Relaxed point defects in CdBe2Se3 (Fdd2)

Each is one defect in a periodic cell, named by the atoms that it adds and removes. Nearby atoms may have rearranged, and its site needn't be the most stable one. Unless it was free, the lattice is the bulk crystal's, which may come from another functional.

Cd in place of one Se atom (Be24Cd13Se35, charge -3, atomic moments summing to 0.5 μB), loosely relaxed in r2SCAN:
72
Lattice="0 0 -10.7676 0 11.6879 -5.3838 11.7255 0 -5.3838" pbc="T T T"
Cd 9.815 10.129 -19.292
Se 10.082 7.805 -17.676
Se 6.073 11.368 -17.384
Cd 7.899 7.641 -16.296
Se 11.33 1.769 -14.976
Se 7.986 1.913 -14.961
Se 3.899 9.737 -14.996
Cd 0.548 9.944 -14.912
Se 8.043 9.864 -14.932
Se 11.57 9.795 -14.832
Se 7.78 5.553 -14.684
Se 3.946 6.126 -14.702
Be 9.704 9.651 -13.555
Be 5.837 5.842 -13.466
Be 2.004 5.894 -13.456
Be 9.757 5.854 -13.492
Cd 5.874 1.825 -13.439
Be 9.773 1.994 -13.447
Cd 5.943 9.829 -13.429
Be 2.187 9.723 -13.316
Se 9.993 3.947 -12.267
Se 2.223 3.997 -12.252
Se 9.499 7.737 -12.298
Se 1.835 7.763 -12.196
Se 5.678 4.077 -12.14
Se 5.987 7.578 -12.109
Se 9.403 11.415 -12.127
Se 2.375 0.502 -12.021
Se 9.825 0.335 -11.909
Se 2.062 11.381 -11.775
Be 4.17 0.038 -10.849
Be 7.933 0.008 -10.773
Be 3.957 3.846 -10.766
Cd 0.084 4.03 -10.761
Cd 7.879 4.01 -10.754
Be 7.758 7.826 -10.827
Be 0.018 7.904 -10.788
Be 7.588 11.667 -10.804
Be 0.073 11.678 -10.691
Be 3.88 11.674 -10.568
Cd 3.859 7.847 -10.527
Be 10.787 11.472 -10.498
Se 7.415 9.731 -9.633
Se 4.164 1.911 -9.522
Se 7.601 1.768 -9.437
Se 3.941 5.513 -9.284
Se 0.006 6.182 -9.293
Se 7.889 6.168 -9.288
Se 3.883 10.009 -9.157
Cd 1.853 0.711 -8.845
Cd 9.852 1.933 -8.104
Be 5.853 1.986 -8.061
Be 5.896 5.828 -8.112
Be 9.852 5.944 -8.082
Be 5.762 9.681 -8.133
Be 1.974 5.748 -8.034
Se 1.68 3.837 -7.008
Se 6.113 3.93 -6.891
Se 2.279 7.555 -6.883
Se 5.694 7.72 -6.902
Cd 0.883 10.068 -6.92
Se 9.575 4.168 -6.76
Se 5.703 0.291 -6.564
Cd 3.812 4.093 -5.612
Be 0.12 3.833 -5.47
Be 3.931 7.794 -5.461
Be 7.83 3.857 -5.404
Cd 0.025 7.665 -5.427
Se 3.783 1.934 -4.154
Se 0.3 1.931 -4.131
Se 0.044 5.504 -3.91
Be 2.15 2.07 -2.722

Cd in place of one Se atom (Be24Cd13Se35, charge -5, atomic moments summing to 0.4 μB), loosely relaxed in r2SCAN:
72
Lattice="0 0 -10.7676 0 11.6879 -5.3838 11.7255 0 -5.3838" pbc="T T T"
Cd 9.823 10.16 -19.313
Se 10.064 7.783 -17.683
Se 6.095 11.356 -17.375
Cd 7.913 7.642 -16.284
Se 11.298 1.898 -14.958
Se 3.88 9.726 -15.004
Se 7.947 1.924 -14.941
Se 11.601 9.774 -14.921
Cd 0.514 9.913 -14.875
Se 8.099 9.867 -14.906
Se 7.77 5.552 -14.674
Se 3.943 6.132 -14.697
Se 11.717 6.213 -14.671
Be 5.832 5.846 -13.456
Be 9.752 5.882 -13.475
Be 9.801 9.661 -13.522
Cd 5.944 9.837 -13.475
Cd 5.826 1.811 -13.426
Be 9.744 2.043 -13.443
Be 2.017 5.847 -13.428
Be 2.14 9.662 -13.303
Se 9.526 7.749 -12.305
Se 2.244 3.965 -12.231
Se 9.976 3.968 -12.244
Se 1.863 7.704 -12.161
Se 5.683 4.081 -12.133
Se 5.999 7.592 -12.118
Se 9.408 11.452 -12.082
Se 9.812 0.371 -11.909
Se 2.075 11.391 -11.833
Be 7.792 7.844 -10.853
Be 4.182 0.049 -10.845
Be 7.949 0.002 -10.765
Cd 0.067 4.102 -10.788
Be 0.012 7.914 -10.822
Be 3.97 3.838 -10.747
Cd 7.876 4.011 -10.717
Be 0.103 11.627 -10.747
Cd 11.722 7.629 -10.569
Be 3.863 11.677 -10.603
Cd 3.871 7.827 -10.51
Be 10.892 11.548 -10.479
Se 7.413 9.745 -9.644
Se 4.156 1.918 -9.52
Se 7.594 1.749 -9.429
Se 3.942 5.497 -9.257
Se 7.889 6.2 -9.291
Se 3.895 10.012 -9.183
Cd 1.791 0.587 -9.049
Cd 9.87 1.919 -8.109
Be 5.845 1.971 -8.071
Be 5.899 5.836 -8.11
Be 9.838 5.929 -8.076
Be 5.766 9.694 -8.144
Be 1.951 5.78 -8.001
Se 1.668 3.847 -7.003
Se 6.113 3.93 -6.896
Se 2.225 7.584 -6.867
Se 5.693 7.726 -6.902
Cd 0.758 10.12 -6.859
Se 9.54 4.153 -6.766
Se 5.707 0.287 -6.577
Cd 3.805 4.146 -5.645
Be 0.123 3.786 -5.451
Be 3.901 7.797 -5.487
Be 7.58 0.006 -5.41
Be 7.817 3.852 -5.394
Se 0.314 1.87 -4.156
Se 3.796 1.967 -4.221
Se 0.052 5.347 -3.827
Be 2.191 2.065 -2.751
Se 2.493 0.472 -1.373

Be in place of one Se atom (Be25Cd12Se35, charge +2), loosely relaxed in r2SCAN:
72
Lattice="0 0 -10.7676 0 11.6879 -5.3838 11.7255 0 -5.3838" pbc="T T T"
Cd 10.105 9.89 -19.171
Se 9.956 7.705 -17.608
Se 5.837 11.347 -17.312
Cd 7.762 7.64 -16.202
Be 11.623 7.834 -16.182
Be 7.805 11.637 -16.158
Cd 11.699 3.928 -16.102
Se 11.435 9.771 -14.972
Se 8.004 1.923 -14.936
Se 8.02 9.873 -14.86
Se 11.488 1.615 -14.804
Se 3.625 9.732 -14.844
Se 11.695 6.145 -14.666
Se 7.775 5.552 -14.643
Se 3.89 6.116 -14.632
Be 9.747 1.953 -13.464
Be 1.868 5.832 -13.514
Be 5.851 5.83 -13.46
Be 9.717 9.64 -13.455
Cd 5.894 1.835 -13.396
Be 9.747 5.85 -13.421
Cd 6.016 9.857 -13.285
Be 2.186 9.606 -13.143
Se 2.1 3.902 -12.271
Se 9.947 3.91 -12.282
Se 1.688 7.72 -12.223
Se 9.582 7.765 -12.188
Se 5.612 4.086 -12.129
Se 6.057 7.581 -12.128
Se 9.733 0.207 -12.045
Se 9.728 11.355 -11.963
Se 1.931 11.389 -11.936
Be 11.636 0.001 -10.794
Be 3.878 3.859 -10.8
Be 11.656 3.96 -10.818
Be 7.801 7.832 -10.763
Be 11.556 11.577 -10.751
Be 3.949 0.014 -10.686
Cd 7.83 4.026 -10.746
Cd 3.872 7.63 -10.748
Be 7.772 11.685 -10.715
Cd 11.489 8.253 -10.326
Se 4.101 1.931 -9.561
Se 7.616 1.736 -9.483
Se 7.644 9.769 -9.527
Se 4.177 9.913 -9.487
Se 11.659 5.684 -9.341
Se 3.799 5.536 -9.231
Se 7.813 6.158 -9.242
Cd 1.917 9.801 -8.323
Cd 1.973 1.874 -8.059
Be 5.889 1.997 -8.124
Be 1.84 5.808 -8.107
Be 5.838 5.833 -8.076
Be 9.776 5.876 -8.067
Be 5.872 9.677 -8.065
Cd 9.764 1.857 -8.03
Se 6.082 3.919 -6.894
Se 5.576 7.745 -6.87
Se 1.703 4.12 -6.739
Se 9.543 4.104 -6.745
Se 5.8 0.352 -6.564
Se 1.998 7.758 -6.564
Be 3.888 0.009 -5.374
Be 7.814 3.865 -5.386
Cd 3.951 4.002 -5.41
Be 3.889 7.74 -5.376
Be 1.839 9.725 -5.429
Se 0.127 1.966 -4.236
Se 3.676 1.753 -4.043
Be 1.892 2.267 -2.984
Se 1.844 0.021 -1.03

Be in place of one Se atom (Be25Cd12Se35, charge +4), loosely relaxed in r2SCAN:
72
Lattice="0 0 -10.7676 0 11.6879 -5.3838 11.7255 0 -5.3838" pbc="T T T"
Cd 9.423 9.845 -18.633
Se 9.989 7.602 -17.572
Se 5.856 11.372 -17.306
Cd 7.761 7.613 -16.154
Be 11.666 7.833 -16.166
Be 11.655 11.684 -16.174
Cd 11.705 4.012 -16.123
Be 3.969 7.728 -16.091
Se 11.391 9.767 -15.01
Se 7.997 1.932 -14.931
Se 8.019 9.904 -14.885
Se 11.503 1.723 -14.775
Se 3.684 9.756 -14.81
Se 7.747 5.518 -14.643
Se 3.901 6.112 -14.617
Se 11.701 6.183 -14.628
Be 9.714 2.024 -13.487
Be 1.947 5.805 -13.473
Be 9.678 5.823 -13.472
Be 9.717 9.694 -13.496
Cd 5.896 1.863 -13.388
Be 5.846 5.825 -13.443
Cd 6.062 9.889 -13.256
Be 2.299 9.619 -13.051
Se 9.945 3.936 -12.261
Se 1.679 7.733 -12.26
Se 9.446 7.78 -12.282
Se 2.128 3.896 -12.244
Se 5.619 4.097 -12.112
Se 6.017 7.59 -12.125
Se 9.728 0.348 -11.975
Se 9.754 11.33 -11.915
Se 1.943 11.415 -11.937
Cd 11.514 7.262 -10.952
Be 11.662 3.828 -10.795
Be 3.899 3.865 -10.79
Be 7.792 0.031 -10.731
Cd 7.822 4.027 -10.741
Cd 3.845 7.628 -10.732
Be 7.738 7.809 -10.75
Be 4.053 0.082 -10.638
Se 7.54 9.776 -9.583
Se 4.126 1.967 -9.537
Se 4.152 9.925 -9.493
Se 7.593 1.775 -9.435
Se 3.827 5.53 -9.232
Se 11.666 5.459 -9.205
Se 7.8 6.164 -9.244
Cd 1.865 9.949 -8.435
Be 1.869 5.687 -8.202
Cd 2.011 1.886 -8.057
Be 5.882 2.027 -8.081
Be 5.842 5.84 -8.052
Be 9.698 5.811 -8.062
Be 5.813 9.695 -8.057
Cd 9.752 1.845 -8.038
Se 6.073 3.937 -6.881
Se 5.596 7.764 -6.858
Se 1.7 4.122 -6.717
Se 9.521 4.073 -6.725
Se 5.81 0.369 -6.55
Se 2.108 7.851 -6.621
Be 2.285 9.769 -5.688
Be 11.545 0.347 -5.596
Be 3.903 0.034 -5.371
Be 7.784 3.85 -5.386
Cd 3.959 4.005 -5.404
Be 7.757 0.048 -5.331
Se 0.155 1.898 -4.203
Se 3.699 1.769 -4.047
Be 1.935 2.274 -2.977
Se 1.88 0.06 -1.02

Be in place of one Se atom (Be25Cd12Se35, charge -2), relaxed in r2SCAN:
72
Lattice="0 0 -10.7676 0 11.6879 -5.3838 11.7255 0 -5.3838" pbc="T T T"
Cd 10.888 9.962 -19.119
Se 9.999 7.722 -17.63
Se 5.892 11.368 -17.347
Cd 11.722 4.039 -16.168
Cd 7.837 7.699 -16.222
Be 11.632 7.795 -16.151
Be 7.846 11.645 -16.184
Be 0.086 11.582 -16.089
Se 3.327 9.802 -15.099
Be 1.009 9.998 -15.073
Se 8.034 1.909 -14.986
Se 11.486 1.795 -14.906
Se 11.438 9.761 -14.934
Se 7.904 9.91 -14.808
Se 7.753 5.553 -14.682
Se 3.897 6.201 -14.674
Se 11.686 6.139 -14.641
Cd 5.929 1.831 -13.451
Be 9.798 1.952 -13.491
Be 1.887 5.847 -13.491
Be 5.832 5.885 -13.465
Be 9.676 9.668 -13.455
Cd 5.566 9.868 -13.539
Be 9.731 5.841 -13.448
Be 1.635 9.619 -13.089
Se 2.151 3.948 -12.278
Se 9.965 3.905 -12.274
Se 9.546 7.735 -12.267
Se 5.641 4.097 -12.16
Se 6.037 7.668 -12.163
Se 9.766 0.211 -12.05
Se 1.747 7.657 -12.091
Se 9.807 11.364 -11.965
Se 2.011 11.387 -11.788
Be 3.844 0.028 -10.882
Be 3.907 3.843 -10.813
Be 11.722 3.87 -10.79
Cd 7.849 4.037 -10.76
Be 7.824 7.916 -10.799
Be 7.865 11.607 -10.759
Be 11.668 0.01 -10.741
Cd 3.914 7.673 -10.659
Cd 11.683 8.083 -10.565
Se 4.1 1.888 -9.599
Se 7.603 1.753 -9.493
Se 7.78 9.77 -9.495
Se 4.169 9.942 -9.392
Se 3.893 5.475 -9.264
Se 11.694 5.552 -9.319
Se 7.823 6.185 -9.291
Cd 1.919 1.662 -8.122
Be 5.864 1.95 -8.126
Be 1.922 5.77 -8.099
Be 5.876 5.831 -8.088
Be 9.808 5.901 -8.091
Be 5.965 9.693 -8.123
Cd 9.79 1.813 -8.045
Cd 1.872 9.823 -8.041
Se 6.079 3.902 -6.9
Se 5.636 7.753 -6.885
Se 1.712 3.979 -6.818
Se 9.531 4.108 -6.802
Se 2.107 7.511 -6.835
Se 5.826 0.278 -6.591
Be 3.802 7.819 -5.506
Be 7.826 3.856 -5.418
Cd 3.911 4.072 -5.44
Be 3.949 0.028 -5.302
Se 0.183 1.936 -4.191
Se 3.734 1.844 -4.083
Be 1.971 2.042 -2.772
Se 1.931 0.387 -1.309

Be in place of one Se atom (Be25Cd12Se35, charge -4), loosely relaxed in r2SCAN:
72
Lattice="0 0 -10.7676 0 11.6879 -5.3838 11.7255 0 -5.3838" pbc="T T T"
Cd 9.902 9.811 -19.036
Se 10.141 7.679 -17.531
Se 5.905 11.394 -17.417
Be 7.959 3.94 -16.195
Cd 7.89 7.72 -16.239
Be 7.812 11.665 -16.173
Be 11.698 11.675 -16.158
Be 4.089 7.873 -16.129
Be 0.036 11.651 -16.097
Be 11.168 7.805 -15.558
Se 0.272 9.75 -15.109
Se 8.069 1.976 -14.952
Se 3.814 9.846 -14.986
Se 11.537 1.765 -14.884
Se 4.138 6.081 -14.763
Se 7.944 9.949 -14.822
Se 11.409 9.932 -14.786
Se 7.841 5.624 -14.647
Be 9.845 6.473 -13.869
Be 1.936 9.669 -13.669
Be 2.089 5.849 -13.636
Cd 5.929 1.873 -13.477
Be 9.858 1.922 -13.459
Be 5.921 5.92 -13.381
Be 9.645 9.875 -13.395
Cd 5.794 9.705 -13.285
Se 2.056 7.764 -12.656
Se 2.173 3.96 -12.299
Se 10.063 3.75 -12.21
Se 9.349 8.002 -12.24
Se 5.72 4.077 -12.135
Se 9.748 0.196 -12.005
Cd 11.637 6.614 -11.953
Se 1.938 11.309 -11.995
Se 5.82 7.543 -11.926
Se 9.745 11.52 -11.919
Be 3.979 0.023 -10.806
Be 3.939 3.928 -10.813
Cd 7.952 4.044 -10.783
Be 7.658 7.894 -10.826
Be 3.869 11.565 -10.727
Cd 0.137 4.416 -10.31
Cd 1.962 7.262 -10.154
Se 4.157 1.931 -9.599
Se 4.061 9.727 -9.569
Se 7.585 9.832 -9.553
Se 7.637 1.76 -9.485
Se 4.003 5.54 -9.275
Se 7.937 6.188 -9.281
Be 0.149 6.304 -8.976
Be 5.938 5.856 -8.156
Be 5.78 9.701 -8.189
Cd 1.99 1.771 -8.104
Cd 9.831 1.943 -8.063
Be 5.911 1.971 -8.129
Be 9.897 5.873 -8.08
Be 2.064 5.82 -7.969
Cd 1.962 9.795 -8.004
Se 6.225 3.917 -6.93
Se 5.76 7.787 -6.924
Se 1.871 3.961 -6.689
Se 9.734 4.141 -6.719
Se 5.829 0.317 -6.577
Se 2.378 7.633 -6.603
Be 7.793 0.061 -5.369
Be 0.056 3.744 -5.373
Cd 4.108 3.922 -5.418
Se 0.256 1.863 -4.158
Se 3.721 1.696 -4.071
Se 0.025 5.561 -4.035
Be 2.018 2.019 -2.681
Se 1.984 0.331 -1.197

Be in place of one Se atom (Be25Cd12Se35, charge +3, atomic moments summing to 0.4 μB), relaxed in r2SCAN:
72
Lattice="0 0 -10.7676 0 11.6879 -5.3838 11.7255 0 -5.3838" pbc="T T T"
Cd 9.714 9.827 -18.885
Se 9.979 7.621 -17.573
Se 5.843 11.351 -17.308
Cd 7.753 7.632 -16.173
Be 11.658 7.836 -16.163
Cd 11.709 3.994 -16.117
Be 7.799 11.669 -16.143
Se 11.42 9.773 -14.985
Se 7.995 1.928 -14.936
Se 8.025 9.885 -14.872
Se 11.498 1.697 -14.786
Se 3.642 9.731 -14.832
Se 7.778 5.543 -14.637
Se 3.901 6.115 -14.631
Se 11.708 6.17 -14.641
Be 9.724 1.995 -13.479
Be 1.906 5.813 -13.501
Be 5.853 5.821 -13.459
Be 9.72 9.656 -13.47
Cd 5.889 1.841 -13.388
Be 9.741 5.844 -13.429
Cd 6.03 9.867 -13.284
Be 2.244 9.603 -13.102
Se 2.113 3.897 -12.263
Se 9.948 3.924 -12.274
Se 1.688 7.718 -12.236
Se 9.553 7.776 -12.205
Se 5.618 4.089 -12.121
Se 6.047 7.575 -12.133
Se 9.735 0.275 -12.015
Se 9.74 11.346 -11.941
Se 1.934 11.397 -11.945
Be 11.655 0.002 -10.792
Be 3.889 3.857 -10.799
Be 11.662 3.916 -10.822
Be 7.78 7.816 -10.774
Be 3.983 0.025 -10.666
Cd 7.831 4.029 -10.748
Cd 3.868 7.623 -10.742
Cd 11.506 7.97 -10.438
Se 4.117 1.936 -9.563
Se 7.57 9.773 -9.575
Se 7.602 1.751 -9.472
Se 4.159 9.914 -9.495
Se 11.664 5.591 -9.291
Se 3.815 5.528 -9.233
Se 7.81 6.164 -9.247
Cd 1.902 9.816 -8.363
Cd 2.004 1.878 -8.059
Cd 9.756 1.852 -8.055
Be 5.886 2.013 -8.11
Be 1.86 5.757 -8.138
Be 5.842 5.832 -8.069
Be 9.746 5.824 -8.076
Be 5.83 9.682 -8.057
Se 6.083 3.929 -6.887
Se 5.588 7.748 -6.868
Se 1.708 4.112 -6.734
Se 9.536 4.081 -6.74
Se 5.8 0.359 -6.568
Se 2.048 7.754 -6.597
Se 1.86 11.684 -6.408
Be 11.56 0.234 -5.55
Be 1.953 9.674 -5.505
Be 3.891 0.016 -5.377
Be 7.807 3.864 -5.385
Cd 3.958 4.004 -5.41
Be 3.921 7.734 -5.362
Be 7.757 0.032 -5.343
Se 0.141 1.947 -4.231
Se 3.686 1.756 -4.049
Be 1.914 2.287 -3

Be in place of one Se atom (Be25Cd12Se35, charge +1, atomic moments summing to 0.5 μB), relaxed in r2SCAN:
72
Lattice="0 0 -10.7676 0 11.6879 -5.3838 11.7255 0 -5.3838" pbc="T T T"
Cd 10.018 9.877 -19.086
Se 9.934 7.661 -17.549
Se 5.874 11.362 -17.324
Cd 7.742 7.62 -16.177
Be 11.62 7.817 -16.165
Be 7.814 11.657 -16.14
Se 11.425 9.758 -14.957
Se 8.026 1.908 -14.95
Se 3.542 9.784 -14.925
Se 7.996 9.872 -14.861
Se 11.503 1.484 -14.828
Se 11.708 6.109 -14.672
Se 7.78 5.524 -14.63
Se 3.893 6.141 -14.642
Be 9.784 1.91 -13.473
Be 1.858 5.831 -13.528
Be 5.848 5.827 -13.46
Cd 5.901 1.841 -13.43
Be 9.771 5.834 -13.414
Be 9.688 9.625 -13.449
Cd 5.935 9.866 -13.346
Be 2.198 9.632 -13.147
Se 2.107 3.906 -12.271
Se 9.981 3.883 -12.285
Se 1.679 7.739 -12.24
Se 9.585 7.751 -12.189
Se 5.617 4.087 -12.121
Se 6.043 7.591 -12.144
Se 9.725 0.223 -11.992
Se 9.738 11.312 -11.951
Se 1.932 11.403 -11.928
Be 11.634 0.008 -10.756
Be 3.967 0.094 -10.784
Be 3.868 3.882 -10.795
Cd 7.853 4.015 -10.757
Be 11.688 3.961 -10.786
Cd 3.857 7.637 -10.755
Be 7.796 7.834 -10.775
Cd 0 3.842 -10.692
Be 7.776 11.66 -10.728
Be 11.56 11.238 -10.634
Cd 11.429 8.485 -10.302
Se 4.112 1.957 -9.558
Se 7.622 1.745 -9.453
Se 7.583 9.76 -9.535
Se 4.154 9.914 -9.495
Se 11.663 5.728 -9.359
Se 7.815 6.154 -9.254
Se 3.812 5.553 -9.224
Cd 1.916 9.831 -8.296
Cd 1.953 1.874 -8.079
Be 5.887 2.008 -8.111
Be 5.846 5.845 -8.076
Be 1.852 5.878 -8.065
Be 9.799 5.875 -8.068
Be 5.849 9.684 -8.08
Cd 9.801 1.815 -8.011
Se 6.089 3.93 -6.886
Se 5.573 7.757 -6.869
Se 1.709 4.122 -6.752
Se 9.576 4.085 -6.749
Se 5.8 0.341 -6.574
Se 1.981 7.757 -6.593
Be 1.73 9.883 -5.551
Be 3.893 0.02 -5.37
Be 7.84 3.856 -5.397
Cd 3.944 4.018 -5.414
Be 3.851 7.76 -5.41
Se 0.173 1.957 -4.194
Se 3.693 1.777 -4.072
Be 1.936 2.062 -2.815
Se 1.989 0.223 -1.185

Be in place of one Se atom (Be25Cd12Se35, charge -1, atomic moments summing to 0.5 μB), relaxed in r2SCAN:
72
Lattice="0 0 -10.7676 0 11.6879 -5.3838 11.7255 0 -5.3838" pbc="T T T"
Cd 10.871 9.864 -18.97
Se 9.99 7.693 -17.598
Se 5.869 11.351 -17.345
Cd 7.8 7.687 -16.217
Be 7.822 11.639 -16.187
Be 11.644 7.779 -16.144
Se 3.325 9.791 -15.054
Se 8.046 1.904 -14.979
Be 1.018 10.007 -15.024
Se 11.506 1.655 -14.891
Se 11.439 9.757 -14.944
Se 7.903 9.905 -14.827
Se 7.764 5.541 -14.687
Se 11.695 6.099 -14.652
Se 3.896 6.193 -14.666
Be 9.8 1.915 -13.491
Be 9.739 5.823 -13.461
Be 1.877 5.871 -13.506
Be 5.841 5.877 -13.47
Be 9.668 9.655 -13.491
Cd 5.606 9.867 -13.497
Cd 5.944 1.829 -13.435
Be 1.696 9.696 -13.04
Se 9.977 3.891 -12.292
Se 2.141 3.956 -12.286
Se 9.524 7.737 -12.28
Se 5.638 4.1 -12.161
Se 6.043 7.653 -12.161
Se 1.744 7.695 -12.11
Se 9.771 0.191 -12.035
Se 9.784 11.345 -11.993
Se 2.013 11.438 -11.763
Be 3.838 0.025 -10.858
Cd 0.009 3.943 -10.755
Be 3.901 3.853 -10.819
Be 11.716 3.921 -10.795
Cd 7.855 4.037 -10.774
Be 7.808 7.907 -10.779
Be 11.667 0.041 -10.72
Cd 3.917 7.658 -10.672
Cd 11.622 8.216 -10.727
Be 7.849 11.607 -10.737
Se 4.097 1.897 -9.599
Se 7.604 1.751 -9.504
Se 7.797 9.763 -9.483
Se 11.69 5.673 -9.372
Se 4.19 9.936 -9.421
Se 3.881 5.478 -9.256
Se 7.831 6.172 -9.284
Cd 1.949 1.736 -8.09
Cd 9.772 1.831 -8.054
Be 5.871 1.956 -8.131
Be 1.916 5.788 -8.092
Be 5.871 5.833 -8.089
Be 9.82 5.899 -8.103
Be 5.967 9.686 -8.129
Cd 1.909 9.81 -8.114
Se 6.087 3.904 -6.909
Se 5.616 7.756 -6.888
Se 1.72 4.016 -6.796
Se 9.557 4.109 -6.791
Se 2.088 7.542 -6.821
Se 5.83 0.292 -6.584
Be 3.796 7.8 -5.493
Be 0.036 11.539 -5.481
Be 7.832 3.85 -5.426
Cd 3.933 4.06 -5.426
Be 3.961 0.047 -5.289
Se 0.176 1.98 -4.18
Se 3.736 1.844 -4.052
Be 1.955 2.048 -2.764
Se 1.925 0.346 -1.318

Be in place of one Se atom (Be25Cd12Se35, charge -3, atomic moments summing to 0.6 μB), loosely relaxed in r2SCAN:
72
Lattice="0 0 -10.7676 0 11.6879 -5.3838 11.7255 0 -5.3838" pbc="T T T"
Cd 9.908 9.826 -19.015
Se 10.06 7.644 -17.541
Se 5.915 11.399 -17.409
Be 7.927 3.921 -16.181
Cd 7.838 7.732 -16.2
Be 7.834 11.68 -16.176
Be 4.089 7.894 -16.106
Be 11.109 7.601 -15.627
Se 0.291 9.81 -15.074
Se 8.086 1.967 -14.955
Se 3.824 9.847 -14.963
Se 11.558 1.863 -14.924
Se 11.453 9.762 -14.827
Se 7.982 9.965 -14.816
Se 4.094 6.113 -14.732
Se 7.799 5.612 -14.647
Be 9.773 6.344 -13.746
Be 2.068 5.87 -13.621
Be 1.96 9.698 -13.64
Cd 5.937 1.866 -13.484
Be 9.878 1.964 -13.493
Be 5.892 5.93 -13.367
Be 9.692 9.826 -13.407
Cd 5.829 9.721 -13.283
Se 1.916 7.771 -12.612
Se 10.062 3.835 -12.275
Se 2.183 3.971 -12.293
Se 9.33 7.965 -12.234
Se 5.7 4.075 -12.148
Se 9.787 0.23 -12.004
Se 1.964 11.323 -11.992
Cd 11.653 6.728 -11.867
Se 5.795 7.56 -11.923
Se 9.787 11.491 -11.932
Be 3.993 0.024 -10.797
Be 3.959 3.905 -10.79
Cd 7.941 4.054 -10.815
Be 7.631 7.895 -10.809
Be 0.004 11.617 -10.783
Be 0.056 0.011 -10.72
Be 3.894 11.581 -10.724
Cd 0.101 4.465 -10.549
Cd 2.015 7.126 -10.147
Se 4.171 1.928 -9.586
Se 4.084 9.73 -9.582
Se 7.651 1.78 -9.496
Se 7.598 9.832 -9.549
Se 7.918 6.185 -9.292
Se 4.031 5.522 -9.247
Be 0.134 6.197 -8.894
Be 5.79 9.712 -8.184
Cd 1.998 1.777 -8.111
Cd 9.844 1.905 -8.074
Be 5.929 1.981 -8.119
Be 5.96 5.861 -8.135
Be 9.853 5.865 -8.111
Cd 1.997 9.848 -8.039
Be 2.142 5.882 -7.897
Se 6.204 3.926 -6.908
Se 5.738 7.792 -6.922
Se 1.849 3.991 -6.716
Se 9.683 4.135 -6.745
Se 5.851 0.325 -6.573
Se 2.385 7.682 -6.607
Be 7.817 0.051 -5.38
Be 0.046 3.758 -5.4
Cd 4.081 3.957 -5.407
Se 0.258 1.839 -4.181
Se 3.727 1.72 -4.078
Se 0.006 5.545 -4.034
Be 2.017 2.012 -2.697
Se 1.993 0.34 -1.201

Be in place of one Se atom (Be25Cd12Se35, charge -5, atomic moments summing to 0.5 μB), loosely relaxed in r2SCAN:
72
Lattice="0 0 -10.7676 0 11.6879 -5.3838 11.7255 0 -5.3838" pbc="T T T"
Cd 9.885 9.813 -19.075
Se 10.24 7.674 -17.662
Se 5.909 11.408 -17.411
Be 7.958 3.936 -16.174
Be 4.122 7.849 -16.162
Cd 8.133 7.73 -16.094
Be 0.05 11.658 -16.1
Be 11.703 11.652 -16.133
Be 10.923 7.796 -15.522
Se 0.281 9.758 -15.122
Se 3.812 9.843 -15.01
Se 11.549 1.755 -14.876
Se 8.079 1.962 -14.934
Se 4.139 6.056 -14.777
Se 11.381 9.935 -14.77
Se 7.905 10.028 -14.783
Se 7.808 5.546 -14.593
Be 9.743 6.744 -14.006
Be 2.096 5.845 -13.667
Be 1.941 9.654 -13.686
Cd 5.933 1.882 -13.472
Be 9.876 1.889 -13.438
Be 5.913 5.906 -13.39
Be 9.62 9.932 -13.385
Cd 5.765 9.696 -13.281
Se 2.163 7.757 -12.684
Se 2.188 3.957 -12.304
Se 10.092 3.676 -12.171
Se 9.347 8.081 -12.212
Se 5.699 4.074 -12.123
Se 9.753 0.164 -11.998
Cd 11.542 6.506 -12.022
Se 1.946 11.281 -11.98
Se 5.818 7.537 -11.933
Se 9.748 11.568 -11.909
Be 3.981 0.026 -10.809
Be 7.807 0.003 -10.781
Be 3.942 3.949 -10.777
Cd 7.961 4.07 -10.816
Be 7.655 7.903 -10.836
Be 3.882 11.55 -10.698
Cd 0.172 4.403 -10.319
Cd 1.775 7.285 -10.21
Se 4.158 1.927 -9.586
Se 7.567 9.837 -9.559
Se 7.634 1.795 -9.493
Se 4.08 9.722 -9.534
Se 4.011 5.574 -9.267
Se 7.94 6.194 -9.296
Be 0.08 6.277 -8.989
Cd 1.995 1.752 -8.08
Be 5.917 1.976 -8.122
Cd 9.829 1.977 -8.07
Be 5.944 5.872 -8.141
Be 9.905 5.865 -8.111
Be 5.796 9.678 -8.147
Be 2.039 5.848 -8.02
Cd 1.941 9.735 -8.013
Se 6.239 3.913 -6.927
Se 5.878 7.78 -6.85
Se 1.877 3.958 -6.706
Se 9.731 4.158 -6.709
Se 5.826 0.316 -6.57
Se 2.368 7.604 -6.583
Be 7.794 0.066 -5.362
Be 0.084 3.702 -5.367
Cd 4.11 3.911 -5.443
Se 3.731 1.695 -4.067
Se 0.277 1.843 -4.138
Se 0.032 5.539 -4.066
Be 2.035 2.006 -2.669
Se 1.993 0.309 -1.208
